Relaxed crystal structures

Sr6PbFe4O10Cl6 (P4/mmm), relaxed in r2SCAN+U:
{"group": "P4/mmm", "cell": {"a": 5.592, "c": 15.661}, "sites": [["Sr", "2f", 0, 0.5, 0], ["Sr", "4i", 0, 0.5, 0.2377], ["Fe", "2g", 0, 0, 0.1195], ["Fe", "2h", 0.5, 0.5, 0.1206], ["Pb", "1b", 0, 0, 0.5], ["O", "1a", 0, 0, 0], ["O", "1c", 0.5, 0.5, 0], ["O", "8r", 0.2494, 0.2494, 0.1365], ["Cl", "2g", 0, 0, 0.3118], ["Cl", "2h", 0.5, 0.5, 0.3095], ["Cl", "2e", 0, 0.5, 0.5]]}

Ba2Sr4PbFe4O10Cl6 (P4/mmm), relaxed in r2SCAN+U:
{"group": "P4/mmm", "cell": {"a": 5.643, "c": 15.655}, "sites": [["Ba", "2f", 0, 0.5, 0], ["Sr", "4i", 0, 0.5, 0.2405], ["Fe", "2g", 0, 0, 0.1216], ["Fe", "2h", 0.5, 0.5, 0.123], ["Pb", "1b", 0, 0, 0.5], ["O", "1a", 0, 0, 0], ["O", "1c", 0.5, 0.5, 0], ["O", "8r", 0.2493, 0.2493, 0.1402], ["Cl", "2g", 0, 0, 0.313], ["Cl", "2h", 0.5, 0.5, 0.3106], ["Cl", "2e", 0, 0.5, 0.5]]}

Sr6PbFe4O10Cl6 (P-4m2), relaxed in r2SCAN+U:
{"group": "P-4m2", "cell": {"a": 5.58, "c": 15.818}, "sites": [["Sr", "2g", 0, 0.5, -0.0031], ["Sr", "2g", 0, 0.5, 0.233], ["Sr", "2g", 0, 0.5, 0.761], ["Fe", "2e", 0, 0, 0.1183], ["Fe", "2f", 0.5, 0.5, 0.1196], ["Pb", "1d", 0, 0, 0.5], ["O", "1a", 0, 0, 0], ["O", "1b", 0.5, 0.5, 0], ["O", "8l", 0.25, 0.2486, 0.1355], ["Cl", "2e", 0, 0, 0.3112], ["Cl", "2f", 0.5, 0.5, 0.3062], ["Cl", "2g", 0, 0.5, 0.541]]}

Sr6PbFe4O10Br4Cl2 (P-4m2), relaxed in r2SCAN+U:
{"group": "P-4m2", "cell": {"a": 5.602, "c": 16.605}, "sites": [["Sr", "2g", 0, 0.5, -0.0015], ["Sr", "2g", 0, 0.5, 0.2222], ["Sr", "2g", 0, 0.5, 0.7748], ["Fe", "2e", 0, 0, 0.1126], ["Fe", "2f", 0.5, 0.5, 0.1136], ["Pb", "1d", 0, 0, 0.5], ["O", "1a", 0, 0, 0], ["O", "1b", 0.5, 0.5, 0], ["O", "8l", 0.2499, 0.249, 0.1284], ["Br", "2e", 0, 0, 0.309], ["Br", "2f", 0.5, 0.5, 0.306], ["Cl", "2g", 0, 0.5, 0.5335]]}

Ba4Sr4PbFe4Sn2O16Cl6 (P-4m2), relaxed in r2SCAN+U:
{"group": "P-4m2", "cell": {"a": 5.707, "c": 19.798}, "sites": [["Ba", "2g", 0, 0.5, 0.1074], ["Ba", "2g", 0, 0.5, 0.8915], ["Sr", "2g", 0, 0.5, 0.2932], ["Sr", "2g", 0, 0.5, 0.7027], ["Sn", "1a", 0, 0, 0], ["Sn", "1b", 0.5, 0.5, 0], ["Fe", "2e", 0, 0, 0.2014], ["Fe", "2f", 0.5, 0.5, 0.2033], ["Pb", "1d", 0, 0, 0.5], ["O", "4h", 0.2501, 0.2501, 0], ["O", "2e", 0, 0, 0.1051], ["O", "2f", 0.5, 0.5, 0.106], ["O", "8l", 0.249, 0.2487, 0.2166], ["Cl", "2e", 0, 0, 0.3523], ["Cl", "2f", 0.5, 0.5, 0.3482], ["Cl", "2g", 0, 0.5, 0.5281]]}

TlFeOF2 (P4/mmm), relaxed in r2SCAN+U:
{"group": "P4/mmm", "cell": {"a": 4.26, "c": 3.749}, "sites": [["Tl", "1d", 0.5, 0.5, 0.5], ["Fe", "1a", 0, 0, 0], ["O", "1b", 0, 0, 0.5], ["F", "2f", 0, 0.5, 0]]}

Sr6PbFe4O10Br4Cl2 (P-4m2), relaxed in r2SCANh:
{"group": "P-4m2", "cell": {"a": 5.579, "c": 16.629}, "sites": [["Sr", "2g", 0, 0.5, -0.0014], ["Sr", "2g", 0, 0.5, 0.2214], ["Sr", "2g", 0, 0.5, 0.7757], ["Fe", "2e", 0, 0, 0.1118], ["Fe", "2f", 0.5, 0.5, 0.1127], ["Pb", "1d", 0, 0, 0.5], ["O", "1a", 0, 0, 0], ["O", "1b", 0.5, 0.5, 0], ["O", "8l", 0.2498, 0.2491, 0.1276], ["Br", "2e", 0, 0, 0.3085], ["Br", "2f", 0.5, 0.5, 0.3054], ["Cl", "2g", 0, 0.5, 0.5345]]}

Sr6PbFe4O10Br4Cl2 (P-4m2), relaxed in r2SCAN+U:
{"group": "P-4m2", "cell": {"a": 5.601, "c": 16.928}, "sites": [["Sr", "2g", 0, 0.5, -0.002], ["Sr", "2g", 0, 0.5, 0.2175], ["Sr", "2g", 0, 0.5, 0.7786], ["Fe", "2e", 0, 0, 0.1103], ["Fe", "2f", 0.5, 0.5, 0.1117], ["Pb", "1d", 0, 0, 0.5], ["O", "1a", 0, 0, 0], ["O", "1b", 0.5, 0.5, 0], ["O", "8l", 0.2496, 0.2485, 0.126], ["Br", "2e", 0, 0, 0.3049], ["Cl", "2f", 0.5, 0.5, 0.2845], ["Br", "2g", 0, 0.5, 0.5529]]}

Sr6PbFe4O10Br4Cl2 (Pmm2), relaxed in r2SCAN+U:
{"group": "Pmm2", "cell": {"a": 5.617, "b": 5.607, "c": 16.601}, "sites": [["Sr", "1b", 0, 0.5, 0.9955], ["Sr", "1c", 0.5, 0, -0.001], ["Pb", "1b", 0, 0.5, 0.2185], ["Sr", "1c", 0.5, 0, 0.2283], ["Sr", "1b", 0, 0.5, 0.7729], ["Sr", "1c", 0.5, 0, 0.7773], ["Sr", "1a", 0, 0, 0.5008], ["Fe", "1a", 0, 0, 0.1118], ["Fe", "1a", 0, 0, 0.8865], ["Fe", "1d", 0.5, 0.5, 0.1129], ["Fe", "1d", 0.5, 0.5, 0.8855], ["O", "1a", 0, 0, -0.0007], ["O", "1d", 0.5, 0.5, -0.0007], ["O", "4i", 0.2496, 0.2491, 0.1273], ["O", "4i", 0.249, 0.2499, 0.8716], ["Br", "1a", 0, 0, 0.3107], ["Br", "1a", 0, 0, 0.6932], ["Br", "1d", 0.5, 0.5, 0.3061], ["Br", "1d", 0.5, 0.5, 0.6956], ["Cl", "1b", 0, 0.5, 0.5447], ["Cl", "1c", 0.5, 0, 0.4721]]}

Ba2Sr4PbFe4O10Br6 (P-4m2), relaxed in r2SCAN+U:
{"group": "P-4m2", "cell": {"a": 5.674, "c": 16.864}, "sites": [["Ba", "2g", 0, 0.5, -0.0008], ["Sr", "2g", 0, 0.5, 0.2206], ["Sr", "2g", 0, 0.5, 0.7764], ["Fe", "2e", 0, 0, 0.1127], ["Fe", "2f", 0.5, 0.5, 0.1138], ["Pb", "1d", 0, 0, 0.5], ["O", "1a", 0, 0, 0], ["O", "1b", 0.5, 0.5, 0], ["O", "8l", 0.2495, 0.2491, 0.1295], ["Br", "2e", 0, 0, 0.3057], ["Br", "2f", 0.5, 0.5, 0.3002], ["Br", "2g", 0, 0.5, 0.5447]]}

Ba4Sr4PbFe4Hf2O16Br6 (P-4m2), relaxed in r2SCAN+U:
{"group": "P-4m2", "cell": {"a": 5.77, "c": 20.712}, "sites": [["Ba", "2g", 0, 0.5, 0.1037], ["Ba", "2g", 0, 0.5, 0.8955], ["Sr", "2g", 0, 0.5, 0.2798], ["Sr", "2g", 0, 0.5, 0.7175], ["Hf", "1a", 0, 0, 0], ["Hf", "1b", 0.5, 0.5, 0], ["Fe", "2e", 0, 0, 0.193], ["Fe", "2f", 0.5, 0.5, 0.1945], ["Pb", "1d", 0, 0, 0.5], ["O", "4h", 0.2501, 0.2501, 0], ["O", "2e", 0, 0, 0.1013], ["O", "2f", 0.5, 0.5, 0.1019], ["O", "8l", 0.249, 0.2488, 0.2067], ["Br", "2e", 0, 0, 0.3468], ["Br", "2f", 0.5, 0.5, 0.3425], ["Br", "2g", 0, 0.5, 0.5305]]}

Ba4Sr4PbFe4Hf2O16Br6 (Pmna), relaxed in r2SCAN+U:
{"group": "Pmna", "cell": {"a": 8.168, "b": 20.573, "c": 8.164}, "sites": [["Ba", "4g", 0.25, 0.3948, 0.25], ["Ba", "4g", 0.25, 0.6042, 0.25], ["Sr", "4g", 0.25, 0.2146, 0.25], ["Sr", "4g", 0.25, 0.7804, 0.25], ["Pb", "2a", 0, 0, 0], ["Hf", "2d", 0, 0.5, 0], ["Hf", "2c", 0.5, 0.5, 0], ["Fe", "4h", 0, 0.3058, 0.0013], ["Fe", "4h", 0, 0.3043, 0.4986], ["O", "4f", 0.2501, 0.5, 0], ["O", "4h", 0, 0.5012, 0.2501], ["O", "4h", 0, 0.3981, 0.003], ["O", "4h", 0, 0.3974, 0.4971], ["O", "8i", 0.2489, 0.292, 0.0014], ["O", "4h", 0, 0.2902, 0.2489], ["O", "4h", 0, 0.2937, 0.7511], ["Br", "4h", 0, 0.1517, 0.9901], ["Br", "4h", 0, 0.1554, 0.5065], ["Br", "4g", 0.25, 0.0288, 0.25]]}

Ba4Sr4PbFe4Hf2O16Br6 (P2/m), relaxed in r2SCAN+U:
{"group": "P2/m", "cell": {"a": 8.155, "b": 4.089, "c": 20.55, "beta": 90.82}, "sites": [["Ba", "2n", 0.2543, 0.5, 0.1045], ["Ba", "2n", 0.7533, 0.5, 0.1052], ["Sr", "2n", 0.263, 0.5, 0.2815], ["Sr", "2n", 0.7573, 0.5, 0.2849], ["Hf", "1a", 0, 0, 0], ["Hf", "1d", 0.5, 0, 0], ["Fe", "2m", 0.0061, 0, 0.1948], ["Fe", "2m", 0.508, 0, 0.1956], ["Pb", "1c", 0, 0, 0.5], ["O", "1b", 0, 0.5, 0], ["O", "1e", 0.5, 0.5, 0], ["O", "2m", 0.25, 0, 0.0008], ["O", "2m", 0.0017, 0, 0.1023], ["O", "2m", 0.5056, 0, 0.1024], ["O", "2m", 0.2563, 0, 0.2072], ["O", "2m", 0.7586, 0, 0.2094], ["O", "2n", 0.0066, 0.5, 0.2091], ["O", "2n", 0.5083, 0.5, 0.2072], ["Br", "2m", 0.0184, 0, 0.3486], ["Br", "2m", 0.5078, 0, 0.3453], ["Br", "2n", 0.2588, 0.5, 0.5206]]}
